Relaxed structures from a DFT study of the coincidence interface of Al-terminated θ-CuAl2(001) with N-terminated WC-type TaN(0001)

They can include metastable forms and reference structures, such as a clean host or a free molecule. Learned potentials proposed many of the starting structures, and made any amorphous part.

A slab (Al58Cu29N60Ta45), relaxed in r2SCAN with the first 30 atoms held:
192
Lattice="6.0007 6.0007 0 -12.0015 6.0007 0 0 0 31.381" pbc="T T F"
Ta 0.4 1.6 23.939
Ta -2.4 2.4 23.939
Ta -5.201 3.2 23.939
Ta 2.4 3.6 23.939
Ta -8.001 4 23.939
Ta -0.4 4.401 23.939
Ta -3.2 5.201 23.939
Ta 4.401 5.601 23.939
Ta -6.001 6.001 23.939
Ta 1.6 6.401 23.939
Ta -8.801 6.801 23.939
Ta -1.2 7.201 23.939
Ta -4 8.001 23.939
Ta -6.801 8.801 23.939
Ta -4.801 10.801 23.939
N -1.2 1.2 25.381
N -4 2 25.381
N 0.8 3.2 25.381
N -2 4 25.381
N -4.801 4.801 25.381
N 2.8 5.201 25.381
N -7.601 5.601 25.381
N 0 6.001 25.381
N -10.401 6.401 25.381
N -2.8 6.801 25.381
N -5.601 7.601 25.381
N -8.401 8.401 25.381
N -0.8 8.801 25.381
N -3.6 9.601 25.381
N -6.401 10.401 25.381
Cu -8.543 5.707 5.002
Cu -5.567 8.701 5.003
Cu 0.425 2.747 5.079
Cu -2.533 5.74 5.107
Cu 3.419 5.747 5.095
Cu 0.411 8.667 5.137
Al -10.573 6.725 6.113
Al -7.57 7.727 6.072
Al -3.61 9.737 6.081
Al -6.558 10.714 6.121
Al -1.57 1.741 6.19
Al -3.585 3.72 6.204
Al 2.428 3.737 6.188
Al -6.549 4.701 6.187
Al -0.553 4.729 6.23
Al -4.567 6.712 6.157
Al 1.416 6.692 6.267
Al -1.613 7.762 6.284
Cu -8.586 5.706 7.387
Cu -5.569 8.707 7.42
Cu 0.436 2.716 7.489
Cu -2.568 5.71 7.5
Cu 3.45 5.722 7.491
Cu 0.435 8.706 7.55
Al -6.503 6.628 8.469
Al -0.492 0.653 8.61
Al -1.617 3.667 8.622
Al -4.635 4.758 8.639
Al -9.518 7.747 8.576
Al -3.509 7.762 8.625
Al -7.582 9.677 8.592
Al -1.608 9.661 8.627
Al -4.61 10.734 8.567
Al -3.528 1.771 8.655
Al 1.374 4.788 8.653
Al -0.551 6.71 8.736
Cu -8.587 5.675 9.774
Cu -5.518 8.683 9.814
Cu 0.461 2.725 9.912
Cu -2.61 5.735 9.904
Cu 3.444 5.722 9.908
Cu 0.42 8.752 10.028
Al -7.488 7.597 10.783
Al -1.656 1.842 10.858
Al 2.658 3.547 10.866
Al -3.582 3.77 11.039
Al -0.599 4.792 11.003
Al -10.61 6.597 10.962
Al -4.651 6.596 11.044
Al 1.307 6.706 10.994
Al -3.509 9.653 11.013
Al -6.487 10.685 11.018
Al -6.689 4.665 11.084
Al -1.612 7.754 11.217
Cu -8.604 5.824 12.268
Cu -5.675 8.612 12.285
Al 0.55 2.852 12.37
Cu -2.492 5.643 12.37
Al 3.312 5.756 12.356
Al 0.538 8.728 12.796
Al -0.491 0.703 13.211
Al -2.406 2.882 13.314
Al -6.287 6.165 13.292
Al -8.04 8.168 13.291
Al -3.639 7.699 13.362
Cu -1.817 9.753 13.443
Al -4.502 10.629 13.358
Cu 2.315 3.933 13.547
Cu -0.483 4.622 13.623
Cu -4.311 4.721 13.608
Cu 1.4 6.476 13.597
Cu -7.001 10.367 13.586
Cu -1.124 7.18 13.685
Cu -10.194 7.158 13.774
Al -6.335 4.394 15.519
Al 3.117 6.909 15.523
Al -5.165 9.199 15.538
Al -0.795 2.888 15.604
Al 1.172 4.764 15.595
Al -9.225 5.197 15.587
Al -1.588 5.542 15.602
Al -11.898 5.983 15.622
Al -4.406 6.363 15.606
Al 0.455 7.562 15.617
Al -2.349 8.378 15.563
Al 3.909 3.922 15.653
Al -7.27 7.231 15.672
N -1.192 1.188 16.55
N 2.818 5.209 16.61
N -7.615 5.586 16.596
N -2.787 6.777 16.631
N -5.593 7.613 16.604
N -0.765 8.799 16.613
N -3.565 9.558 16.648
N 0.751 3.25 16.709
N -1.949 4.019 16.717
N -4.873 4.862 16.703
N 0.007 5.999 16.692
N -10.387 6.312 16.72
N 1.989 7.942 16.706
N -8.339 8.402 16.738
N -6.381 10.383 16.661
Ta 0.42 1.6 18.064
Ta -2.41 2.411 18.066
Ta -5.176 3.205 18.071
Ta 2.397 3.576 18.084
Ta -0.395 4.4 18.137
Ta -3.204 5.175 18.077
Ta 4.406 5.604 18.098
Ta -6.012 6.004 18.114
Ta 1.614 6.388 18.126
Ta -8.819 6.807 18.092
Ta -1.191 7.195 18.118
Ta -3.988 7.986 18.115
Ta -6.784 8.803 18.134
Ta -1.987 9.993 18.108
Ta -4.788 10.778 18.134
N -1.194 1.201 19.531
N -3.996 2.001 19.536
N 0.805 3.19 19.541
N -2.006 3.995 19.544
N -4.802 4.799 19.534
N 2.811 5.191 19.543
N -7.606 5.597 19.549
N -10.401 6.395 19.543
N -2.798 6.79 19.543
N -8.398 8.398 19.545
N -0.789 8.802 19.54
N 0.001 6.009 19.564
N -5.593 7.597 19.555
N -3.588 9.59 19.55
N -6.402 10.406 19.559
Ta 0.405 1.593 20.992
Ta -2.392 2.392 20.991
Ta -5.192 3.194 20.994
Ta 2.407 3.593 20.998
Ta -0.394 4.394 21.007
Ta -3.194 5.192 20.996
Ta 4.407 5.597 20.998
Ta -5.995 5.993 21.003
Ta 1.609 6.394 21.005
Ta -8.796 6.793 21.001
Ta -1.193 7.195 21.004
Ta -3.992 7.991 21.006
Ta -6.794 8.795 21.01
Ta -1.991 9.993 21.003
Ta -4.793 10.794 21.01
N -1.198 1.2 22.408
N -3.998 2 22.409
N 0.802 3.197 22.41
N -2.001 3.998 22.41
N -4.799 4.798 22.409
N 2.803 5.198 22.411
N -7.601 5.599 22.412
N 0.001 6 22.414
N -10.401 6.401 22.411
N -2.799 6.798 22.411
N -5.599 7.599 22.414
N -8.402 8.399 22.411
N -0.797 8.8 22.41
N -3.597 9.599 22.413
N -6.401 10.402 22.414

A slab (Al52Cu26N60Ta45), relaxed in r2SCAN with the first 30 atoms held:
183
Lattice="6.0007 6.0007 0 -12.0015 6.0007 0 0 0 31.381" pbc="T T F"
Ta 0.4 1.6 23.939
Ta -2.4 2.4 23.939
Ta -5.201 3.2 23.939
Ta 2.4 3.6 23.939
Ta -8.001 4 23.939
Ta -0.4 4.401 23.939
Ta -3.2 5.201 23.939
Ta 4.401 5.601 23.939
Ta -6.001 6.001 23.939
Ta 1.6 6.401 23.939
Ta -8.801 6.801 23.939
Ta -1.2 7.201 23.939
Ta -4 8.001 23.939
Ta -6.801 8.801 23.939
Ta -4.801 10.801 23.939
N -1.2 1.2 25.381
N -4 2 25.381
N 0.8 3.2 25.381
N -2 4 25.381
N -4.801 4.801 25.381
N 2.8 5.201 25.381
N -7.601 5.601 25.381
N 0 6.001 25.381
N -10.401 6.401 25.381
N -2.8 6.801 25.381
N -5.601 7.601 25.381
N -8.401 8.401 25.381
N -0.8 8.801 25.381
N -3.6 9.601 25.381
N -6.401 10.401 25.381
Cu 2.227 4.307 5.93
Cu -6.714 7.265 6.044
Cu -0.823 7.347 6.045
Cu -0.779 1.291 6.068
Cu -3.778 4.381 6.075
Cu -3.776 10.284 6.071
Al 0.147 5.279 7.008
Al -7.727 9.299 7.045
Al 1.237 2.247 7.087
Al -1.793 3.301 7.142
Al -8.746 6.291 7.094
Al 3.189 6.382 7.086
Al 1.173 8.401 7.088
Al -5.771 5.282 7.225
Al -2.798 6.343 7.244
Al -4.736 8.279 7.205
Al -1.756 9.356 7.2
Al -5.799 11.291 7.18
Cu 2.238 4.305 8.261
Cu -6.741 7.316 8.432
Cu -0.782 7.349 8.438
Cu -0.78 1.309 8.5
Cu -3.783 4.324 8.509
Cu -3.762 10.289 8.463
Al 1.281 6.399 9.229
Al -8.871 8.177 9.313
Al 0.121 3.433 9.402
Al -2.8 2.348 9.494
Al -7.707 5.252 9.465
Al -1.744 5.281 9.507
Al 4.248 5.278 9.516
Al -10.766 6.255 9.508
Al -5.806 9.377 9.516
Al -5.799 3.399 9.575
Al -4.708 6.331 9.635
Al -2.79 8.277 9.605
Cu 2.196 4.317 10.685
Cu -6.727 7.223 10.835
Cu -0.662 7.477 10.896
Cu -3.682 10.321 10.924
Cu -0.958 1.249 11.059
Cu -3.877 4.253 11.054
Al 1.39 2.104 11.369
Al 2.498 6.801 11.44
Al -7.728 9.368 11.531
Al 0.124 5.283 11.602
Al -2.713 6.334 11.743
Al -4.944 8.511 12.009
Al -5.692 11.353 12.033
Al -1.778 3.328 12.059
Al -7.857 5.455 12.19
Al -2.032 8.898 12.412
Al -5.276 5.824 12.599
Al -5.172 2.855 12.763
Al 2.079 3.95 13.238
Cu -7.031 7.544 13.263
Al 4.165 6.456 13.389
Cu 0.168 1.918 13.515
Al -9.535 6.895 13.492
Cu -0.911 6.997 13.493
Cu -3.897 10.342 13.491
Cu -3.393 4.637 13.61
Cu 1.584 6.459 13.657
Cu -3.573 7.451 13.717
Cu -0.459 4.464 13.767
Al -7.256 9.906 14.018
Al -5.092 3.175 15.521
Al 5.929 5.973 15.548
Al -5.105 9.147 15.508
Al -0.837 2.872 15.632
Al -4.373 6.237 15.632
Al -7.273 7.256 15.642
Al -2.237 8.33 15.59
Al 2.04 2.084 15.68
Al 1.161 4.902 15.683
Al -9.186 5.219 15.658
Al -1.54 5.532 15.659
Al 3.036 6.827 15.733
N -1.217 1.208 16.606
N 0.819 3.197 16.649
N -10.444 6.399 16.629
N -2.76 6.751 16.642
N -5.574 7.573 16.556
N -0.756 8.806 16.648
N -3.544 9.554 16.609
N -4.017 2.035 16.72
N -4.806 4.768 16.701
N 2.728 5.249 16.73
N -7.659 5.671 16.657
N -8.411 8.37 16.72
N -6.306 10.393 16.658
N -1.932 3.989 16.754
N -0.013 5.933 16.78
Ta 0.393 1.588 18.118
Ta -2.41 2.415 18.11
Ta -5.202 3.201 18.124
Ta 2.427 3.61 18.103
Ta -7.969 4.003 18.061
Ta -3.188 5.166 18.1
Ta 4.393 5.582 18.069
Ta -6.01 5.985 18.062
Ta 1.574 6.418 18.133
Ta -8.809 6.799 18.126
Ta -1.17 7.188 18.094
Ta -3.981 7.981 18.091
Ta -6.8 8.818 18.063
Ta -4.788 10.787 18.107
Ta -0.385 4.379 18.17
N -1.202 1.188 19.549
N -4.802 4.807 19.546
N -7.595 5.597 19.532
N -2.797 6.795 19.545
N -5.597 7.598 19.524
N -8.39 8.403 19.543
N -0.805 8.801 19.544
N -3.589 9.589 19.53
N -6.395 10.398 19.529
N -3.998 2.007 19.57
N 0.817 3.185 19.568
N -2.005 3.996 19.573
N 2.807 5.201 19.552
N -0.005 6.001 19.581
N -10.411 6.394 19.556
Ta 0.407 1.588 21.006
Ta -2.394 2.391 21.009
Ta -5.197 3.197 21.006
Ta 2.412 3.591 21.004
Ta -0.392 4.391 21.022
Ta -3.197 5.197 21.003
Ta 4.409 5.591 20.995
Ta -5.994 5.998 20.989
Ta 1.607 6.395 21.014
Ta -8.793 6.792 21.003
Ta -1.198 7.196 21.003
Ta -3.994 7.992 20.99
Ta -6.79 8.792 20.989
Ta -1.995 9.995 20.991
Ta -4.792 10.79 20.999
N -1.199 1.195 22.414
N -4.001 2.001 22.418
N 0.805 3.195 22.418
N -2.002 3.999 22.42
N -4.803 4.803 22.413
N 2.805 5.198 22.414
N -7.599 5.599 22.409
N -0.001 6.002 22.421
N -10.399 6.396 22.414
N -2.802 6.802 22.413
N -5.599 7.6 22.407
N -8.395 8.399 22.411
N -0.803 8.803 22.413
N -3.598 9.598 22.408
N -6.398 10.397 22.408

A slab (Al54Cu27N60Ta45), relaxed in r2SCAN with the first 30 atoms held:
186
Lattice="6.0007 6.0007 0 -12.0015 6.0007 0 0 0 31.381" pbc="T T F"
Ta 0.4 1.6 23.939
Ta -2.4 2.4 23.939
Ta -5.201 3.2 23.939
Ta 2.4 3.6 23.939
Ta -8.001 4 23.939
Ta -0.4 4.401 23.939
Ta -3.2 5.201 23.939
Ta 4.401 5.601 23.939
Ta -6.001 6.001 23.939
Ta 1.6 6.401 23.939
Ta -8.801 6.801 23.939
Ta -1.2 7.201 23.939
Ta -4 8.001 23.939
Ta -6.801 8.801 23.939
Ta -4.801 10.801 23.939
N -1.2 1.2 25.381
N -4 2 25.381
N 0.8 3.2 25.381
N -2 4 25.381
N -4.801 4.801 25.381
N 2.8 5.201 25.381
N -7.601 5.601 25.381
N 0 6.001 25.381
N -10.401 6.401 25.381
N -2.8 6.801 25.381
N -5.601 7.601 25.381
N -8.401 8.401 25.381
N -0.8 8.801 25.381
N -3.6 9.601 25.381
N -6.401 10.401 25.381
Cu 0.304 7.436 5.434
Cu 3.338 4.422 5.518
Cu -8.734 4.466 5.505
Cu 0.252 1.452 5.554
Cu -2.752 4.468 5.55
Cu -5.697 7.429 5.581
Al -6.723 3.45 6.526
Al 2.29 2.435 6.636
Al -3.707 2.473 6.602
Al -10.75 5.44 6.641
Al 1.32 5.415 6.556
Al -1.712 6.435 6.566
Al -7.714 6.47 6.643
Al -3.691 8.439 6.635
Al -0.748 3.482 6.671
Al -4.728 5.424 6.719
Al 4.222 6.476 6.66
Al -6.667 9.449 6.689
Cu 0.304 7.446 7.788
Cu 0.258 1.476 7.917
Cu 3.306 4.437 7.917
Cu -8.693 4.451 7.888
Cu -2.714 4.453 7.99
Cu -5.682 7.452 7.988
Al -0.597 5.352 8.901
Al -1.786 8.337 8.943
Al -4.762 3.469 8.996
Al 1.261 3.499 9.031
Al -6.622 5.383 8.997
Al 5.317 5.466 9.024
Al -9.662 6.534 8.974
Al 2.361 6.468 9.014
Al -7.756 8.395 9.047
Al -4.725 9.535 9.023
Al -1.781 2.416 9.148
Al -3.713 6.433 9.197
Cu 0.305 7.406 10.135
Cu -8.662 4.438 10.302
Cu 0.211 1.494 10.37
Cu -2.846 4.361 10.432
Cu 3.296 4.441 10.4
Cu -5.664 7.512 10.458
Al -6.455 9.767 11.128
Al -6.523 3.547 11.193
Al -1.577 6.243 11.192
Al -7.729 6.494 11.239
Al 2.26 2.409 11.31
Al 1.111 5.293 11.325
Al -3.459 8.35 11.305
Al -10.578 5.629 11.374
Al -3.77 2.323 11.46
Al 4.182 6.478 11.478
Al -0.892 3.325 11.755
Al -4.5 5.82 11.946
Cu 0.175 7.464 12.589
Al -8.704 4.49 12.913
Al 3.793 4.137 13.089
Cu -2.773 4.438 13.118
Al -6.106 8.003 13.072
Al 0.247 1.214 13.25
Cu -5.564 10.576 13.437
Cu -2.285 1.968 13.512
Cu 1.422 3.471 13.484
Al -5.175 3.676 13.474
Cu -0.354 5.194 13.529
Cu -6.693 5.669 13.525
Cu 2.171 6.036 13.471
Al -2.191 7.013 13.485
Al -8.81 7.276 13.466
Cu -3.888 8.647 13.731
Al -0.793 2.785 15.452
Al -3.663 3.58 15.647
Al 1.192 4.887 15.628
Al -6.371 4.45 15.734
Al -1.548 5.66 15.701
Al 3.132 6.823 15.662
Al -7.224 7.144 15.713
Al -9.931 7.975 15.694
Al -5.175 9.209 15.721
Al -5.924 11.888 15.656
Al -2.478 8.386 15.761
N -1.173 1.172 16.58
N 0.798 3.193 16.591
N -1.977 3.979 16.562
N -3.934 2.018 16.71
N -4.78 4.734 16.728
N 2.739 5.258 16.689
N -7.538 5.6 16.742
N 0.007 5.939 16.736
N -10.452 6.453 16.715
N -2.724 6.78 16.737
N -5.671 7.658 16.706
N -8.397 8.339 16.719
N -0.878 8.87 16.674
N -6.334 10.396 16.72
N -3.614 9.543 16.76
Ta 0.392 1.602 18.111
Ta -2.38 2.397 18.109
Ta -5.202 3.169 18.095
Ta 2.421 3.608 18.072
Ta -8.021 4.018 18.11
Ta -0.393 4.379 18.118
Ta -3.207 5.206 18.093
Ta 4.397 5.576 18.069
Ta -5.962 6.006 18.11
Ta 1.588 6.418 18.097
Ta -8.803 6.768 18.108
Ta -1.164 7.203 18.104
Ta -4.009 7.958 18.115
Ta -6.827 8.822 18.104
Ta -4.769 10.8 18.112
N -1.201 1.186 19.548
N 2.802 5.2 19.538
N -3.989 2.001 19.552
N 0.812 3.199 19.551
N -2.001 4 19.558
N -4.793 4.788 19.552
N -7.589 5.603 19.564
N 0.003 5.99 19.556
N -10.408 6.406 19.56
N -2.788 6.793 19.556
N -5.61 7.607 19.566
N -8.409 8.397 19.552
N -0.804 8.806 19.559
N -3.604 9.587 19.567
N -6.398 10.407 19.552
Ta 0.406 1.594 21.002
Ta -2.392 2.392 21.002
Ta -5.193 3.192 21
Ta 2.407 3.594 20.994
Ta -0.392 4.391 21.004
Ta -3.192 5.191 21.001
Ta 4.406 5.594 20.993
Ta -5.993 5.994 21.004
Ta 1.609 6.393 21
Ta -8.796 6.795 21.003
Ta -1.192 7.193 21.003
Ta -3.995 7.992 21.006
Ta -6.797 8.796 21.001
Ta -1.994 9.994 21.005
Ta -4.796 10.794 21.005
N -1.2 1.197 22.414
N 0.803 3.199 22.415
N -1.998 3.998 22.416
N -4.798 4.797 22.416
N 2.802 5.199 22.412
N -7.6 5.6 22.418
N 0.003 5.998 22.416
N -10.402 6.4 22.417
N -2.798 6.797 22.416
N -5.601 7.6 22.418
N 2.003 7.999 22.415
N -8.402 8.401 22.415
N -0.798 8.799 22.416
N -3.6 9.599 22.418
N -6.402 10.402 22.415

A slab (Al56Cu28N60Ta45), relaxed in r2SCAN with the first 30 atoms held:
189
Lattice="6.0007 6.0007 0 -12.0015 6.0007 0 0 0 31.381" pbc="T T F"
Ta 0.4 1.6 23.939
Ta -2.4 2.4 23.939
Ta -5.201 3.2 23.939
Ta 2.4 3.6 23.939
Ta -8.001 4 23.939
Ta -0.4 4.401 23.939
Ta -3.2 5.201 23.939
Ta 4.401 5.601 23.939
Ta -6.001 6.001 23.939
Ta 1.6 6.401 23.939
Ta -8.801 6.801 23.939
Ta -1.2 7.201 23.939
Ta -4 8.001 23.939
Ta -6.801 8.801 23.939
Ta -4.801 10.801 23.939
N -1.2 1.2 25.381
N -4 2 25.381
N 0.8 3.2 25.381
N -2 4 25.381
N -4.801 4.801 25.381
N 2.8 5.201 25.381
N -7.601 5.601 25.381
N 0 6.001 25.381
N -10.401 6.401 25.381
N -2.8 6.801 25.381
N -5.601 7.601 25.381
N -8.401 8.401 25.381
N -0.8 8.801 25.381
N -3.6 9.601 25.381
N -6.401 10.401 25.381
Cu -8.312 5.357 5.346
Cu 3.687 5.357 5.342
Cu -5.323 8.324 5.329
Cu 0.659 2.369 5.401
Cu -2.252 5.401 5.386
Cu 0.604 8.345 5.376
Al -3.39 3.413 6.39
Al -3.354 9.369 6.435
Al -6.301 10.346 6.435
Al -1.377 1.424 6.489
Al 2.68 3.332 6.501
Al -6.297 4.377 6.495
Al -10.341 6.349 6.478
Al -4.307 6.343 6.463
Al 1.678 6.38 6.453
Al -7.332 7.364 6.458
Al -0.267 4.388 6.557
Al -1.367 7.415 6.583
Cu -8.333 5.353 7.718
Cu 3.674 5.359 7.692
Cu -5.332 8.335 7.725
Cu 0.672 2.341 7.8
Cu -2.307 5.347 7.767
Cu 0.679 8.344 7.787
Al -0.255 0.261 8.835
Al -7.381 9.291 8.835
Al -1.363 3.298 8.933
Al -4.39 4.407 8.854
Al 1.622 4.384 8.937
Al -6.297 6.294 8.892
Al -9.28 7.402 8.9
Al -3.281 7.408 8.91
Al 2.716 7.398 8.903
Al -1.369 9.295 8.893
Al -4.369 10.364 8.876
Al -0.257 6.312 8.99
Cu -8.355 5.339 10.101
Cu 3.695 5.314 10.096
Cu -5.337 8.327 10.114
Cu -2.344 5.385 10.152
Cu 0.7 8.373 10.226
Cu 0.676 2.314 10.269
Al -1.443 1.345 11.071
Al -3.218 3.348 11.178
Al 2.808 3.285 11.21
Al -4.426 6.245 11.229
Al -10.391 6.254 11.187
Al -6.39 10.311 11.222
Al -6.415 4.344 11.258
Al -0.321 4.384 11.289
Al 1.734 6.267 11.266
Al -7.332 7.307 11.331
Al -1.369 7.422 11.312
Al -3.351 9.353 11.332
Cu -8.489 5.336 12.612
Cu -2.4 5.259 12.619
Cu -5.359 8.377 12.583
Al 0.907 8.479 12.835
Al 0.289 2.103 12.959
Al 4.108 5.666 13.222
Cu -2.318 2.213 13.293
Al -6.046 5.917 13.387
Al -3.302 7.451 13.409
Cu -7.455 9.172 13.414
Al -4.943 10.839 13.372
Cu 2.122 3.901 13.498
Cu -1.347 9.393 13.507
Al -9.209 7.429 13.587
Cu -0.379 4.359 13.737
Cu 1.665 6.335 13.714
Cu -0.876 6.905 13.702
Al -9.237 5.272 15.52
Al -5.186 9.199 15.491
Al -0.825 2.902 15.641
Al 3.933 3.943 15.627
Al -6.365 4.414 15.601
Al -1.572 5.518 15.617
Al -11.944 6.018 15.581
Al -4.425 6.364 15.612
Al 3.147 6.887 15.591
Al -7.302 7.262 15.575
Al 0.478 7.543 15.642
Al -2.32 8.36 15.6
Al 1.16 4.762 15.656
N -1.182 1.202 16.563
N 2.82 5.189 16.638
N -7.616 5.592 16.589
N -2.778 6.769 16.643
N -5.601 7.619 16.568
N -0.757 8.784 16.645
N -3.569 9.577 16.567
N -6.398 10.387 16.599
N 0.751 3.244 16.742
N -1.959 4.019 16.737
N -4.856 4.851 16.686
N 0.008 5.993 16.731
N -10.405 6.328 16.683
N 1.995 7.941 16.724
N -8.339 8.409 16.729
Ta 0.423 1.598 18.069
Ta -2.41 2.411 18.086
Ta -5.175 3.203 18.084
Ta 2.403 3.571 18.093
Ta -3.205 5.178 18.084
Ta 4.41 5.599 18.101
Ta -6.012 6.007 18.098
Ta 1.615 6.385 18.146
Ta -8.817 6.806 18.074
Ta -1.191 7.193 18.135
Ta -3.991 7.995 18.095
Ta -6.784 8.8 18.113
Ta -1.996 9.997 18.1
Ta -4.793 10.782 18.098
Ta -0.396 4.396 18.16
N -1.193 1.199 19.535
N -3.997 2.001 19.546
N 0.808 3.186 19.55
N -4.804 4.802 19.532
N 2.814 5.187 19.55
N -7.607 5.597 19.535
N -10.399 6.392 19.528
N -2.803 6.794 19.542
N -5.593 7.599 19.539
N -8.395 8.394 19.538
N -0.793 8.805 19.542
N -3.593 9.594 19.534
N -6.399 10.403 19.544
N -2.009 3.995 19.555
N 0.001 6.008 19.578
Ta 0.407 1.59 20.993
Ta -2.392 2.392 20.999
Ta -5.195 3.196 20.998
Ta 2.41 3.59 21.001
Ta -0.394 4.392 21.016
Ta -3.197 5.195 20.999
Ta 4.41 5.594 20.998
Ta -5.997 5.995 20.997
Ta 1.61 6.393 21.013
Ta -8.795 6.792 20.993
Ta -1.195 7.197 21.009
Ta -3.994 7.994 20.999
Ta -6.793 8.794 21.002
Ta -1.993 9.995 20.998
Ta -4.793 10.793 20.998
N -1.197 1.198 22.409
N -3.999 2.001 22.412
N 0.803 3.195 22.412
N -2.003 3.998 22.413
N -4.801 4.801 22.408
N 2.805 5.197 22.412
N -7.601 5.6 22.407
N 0.001 6.001 22.418
N -10.399 6.398 22.406
N -2.802 6.8 22.41
N -5.599 7.599 22.409
N -8.399 8.397 22.408
N -0.799 8.803 22.41
N -3.599 9.6 22.408
N -6.398 10.399 22.41

A slab (Al58Cu29N60Ta45), relaxed in r2SCAN with the first 30 atoms held:
192
Lattice="6.0007 6.0007 0 -12.0015 6.0007 0 0 0 31.381" pbc="T T F"
Ta 0.4 1.6 23.939
Ta -2.4 2.4 23.939
Ta -5.201 3.2 23.939
Ta 2.4 3.6 23.939
Ta -8.001 4 23.939
Ta -0.4 4.401 23.939
Ta -3.2 5.201 23.939
Ta 4.401 5.601 23.939
Ta -6.001 6.001 23.939
Ta 1.6 6.401 23.939
Ta -8.801 6.801 23.939
Ta -1.2 7.201 23.939
Ta -4 8.001 23.939
Ta -6.801 8.801 23.939
Ta -4.801 10.801 23.939
N -1.2 1.2 25.381
N -4 2 25.381
N 0.8 3.2 25.381
N -2 4 25.381
N -4.801 4.801 25.381
N 2.8 5.201 25.381
N -7.601 5.601 25.381
N 0 6.001 25.381
N -10.401 6.401 25.381
N -2.8 6.801 25.381
N -5.601 7.601 25.381
N -8.401 8.401 25.381
N -0.8 8.801 25.381
N -3.6 9.601 25.381
N -6.401 10.401 25.381
Cu -7.868 5.864 4.985
Cu -1.964 5.914 5.048
Cu -4.947 8.964 4.985
Cu -4.91 2.787 5.137
Cu 1.051 2.855 5.086
Cu 3.936 5.917 5.165
Al -9.905 6.87 6.099
Al -3.971 6.918 6.076
Al -6.921 7.9 6.057
Al -2.918 9.89 6.076
Al -1.01 1.909 6.244
Al -2.957 3.892 6.194
Al -0.042 4.795 6.151
Al -5.86 4.867 6.174
Al -0.95 7.889 6.242
Al -5.982 10.954 6.154
Al 3.064 3.827 6.263
Al 1.918 6.757 6.377
Cu -7.918 5.908 7.354
Cu -1.962 5.869 7.439
Cu -4.945 8.926 7.365
Cu 1.022 2.849 7.477
Cu -4.924 2.86 7.541
Cu 4.02 5.862 7.538
Al -5.879 6.866 8.516
Al -2.868 7.971 8.496
Al -3.986 10.992 8.484
Al -6.958 3.853 8.575
Al -4.018 4.9 8.646
Al -8.908 7.944 8.578
Al -7.002 9.832 8.618
Al 0.065 0.787 8.66
Al -2.905 1.904 8.718
Al -0.995 3.814 8.67
Al 1.975 4.889 8.74
Al 0.124 6.827 8.694
Cu -7.924 5.931 9.723
Cu -4.919 8.921 9.721
Cu -1.921 5.883 9.78
Cu 1.011 2.841 9.899
Cu -4.963 2.868 10.023
Cu 4.041 5.797 9.986
Al -4.004 6.844 10.839
Al -2.878 9.933 10.812
Al -5.933 4.928 10.94
Al -10.003 6.847 10.937
Al -0.981 1.803 11.019
Al -2.832 3.777 11.001
Al -6.882 7.95 10.973
Al 3.005 3.74 11.067
Al 2.086 6.855 11.061
Al -1.051 7.908 11.065
Al -5.984 10.859 11.078
Al 0.175 4.786 11.243
Cu -1.975 5.831 12.092
Cu -7.858 5.932 12.147
Cu -4.745 8.988 12.107
Al -5 2.821 12.706
Al 3.923 5.708 12.863
Cu -2.295 2.198 13.241
Al -10.179 5.299 13.159
Al 0.415 1.96 13.284
Al -8.631 7.941 13.262
Al -1.713 9.744 13.292
Cu 2.06 3.952 13.437
Al -3.487 7.356 13.388
Cu -5.636 5.216 13.464
Cu 1.581 6.47 13.531
Cu -6.181 7.622 13.498
Cu -0.51 4.438 13.637
Cu -0.88 7.331 13.628
Cu -6.38 10.137 13.602
Al -3.174 4.524 13.703
Al -11.986 6.004 15.442
Al 1.965 2.009 15.546
Al -0.899 2.881 15.55
Al 3.974 4.014 15.492
Al 1.161 4.811 15.544
Al 3.118 6.915 15.529
Al -5.176 9.113 15.503
Al -6.337 4.399 15.63
Al -9.18 5.168 15.561
Al -1.605 5.538 15.607
Al -4.373 6.272 15.579
Al -7.211 7.197 15.592
Al 0.456 7.551 15.619
Al -2.334 8.314 15.556
N -1.197 1.187 16.554
N 0.811 3.186 16.634
N 2.819 5.196 16.589
N -7.607 5.598 16.604
N -10.398 6.387 16.608
N -5.584 7.583 16.649
N -8.393 8.409 16.618
N -0.777 8.796 16.633
N -3.588 9.56 16.578
N -6.386 10.393 16.635
N -4.854 4.852 16.748
N 0.009 5.982 16.686
N -2.776 6.775 16.679
N 1.985 7.945 16.7
N -1.932 4.003 16.754
Ta 0.398 1.592 18.088
Ta -2.409 2.406 18.075
Ta -5.176 3.2 18.085
Ta 2.412 3.595 18.098
Ta -0.379 4.387 18.135
Ta -3.192 5.173 18.099
Ta 4.408 5.599 18.078
Ta -6.005 6.007 18.128
Ta 1.614 6.385 18.121
Ta -8.806 6.799 18.099
Ta -1.188 7.192 18.128
Ta -3.99 7.99 18.11
Ta -6.794 8.805 18.099
Ta -1.998 9.993 18.105
Ta -4.802 10.794 18.087
N -1.199 1.195 19.527
N -3.996 1.997 19.536
N 0.811 3.186 19.54
N -1.995 3.992 19.545
N -4.801 4.799 19.542
N 2.815 5.193 19.535
N -7.61 5.598 19.541
N -10.402 6.395 19.526
N -2.798 6.794 19.545
N -5.596 7.605 19.545
N -8.397 8.399 19.532
N -0.795 8.804 19.539
N -3.6 9.599 19.532
N -6.396 10.401 19.528
N 0.003 6.001 19.559
Ta 0.406 1.591 20.995
Ta -2.392 2.391 20.995
Ta -5.194 3.194 20.998
Ta 2.409 3.592 20.999
Ta -0.391 4.391 21.009
Ta -3.193 5.193 21.002
Ta 4.41 5.594 20.993
Ta -5.996 5.995 21.006
Ta 1.61 6.393 21.005
Ta -8.796 6.794 20.999
Ta -1.193 7.195 21.006
Ta -3.993 7.995 21.002
Ta -6.794 8.795 21
Ta -1.995 9.995 21
Ta -4.794 10.794 20.996
N -1.198 1.197 22.404
N -3.998 1.999 22.407
N 0.804 3.195 22.407
N -1.999 3.997 22.408
N -4.8 4.799 22.408
N 2.805 5.197 22.406
N -7.603 5.6 22.408
N 0.003 5.999 22.412
N -10.401 6.399 22.404
N -2.8 6.799 22.409
N -5.6 7.601 22.408
N -8.4 8.399 22.405
N -0.799 8.802 22.408
N -3.6 9.601 22.406
N -6.399 10.4 22.404
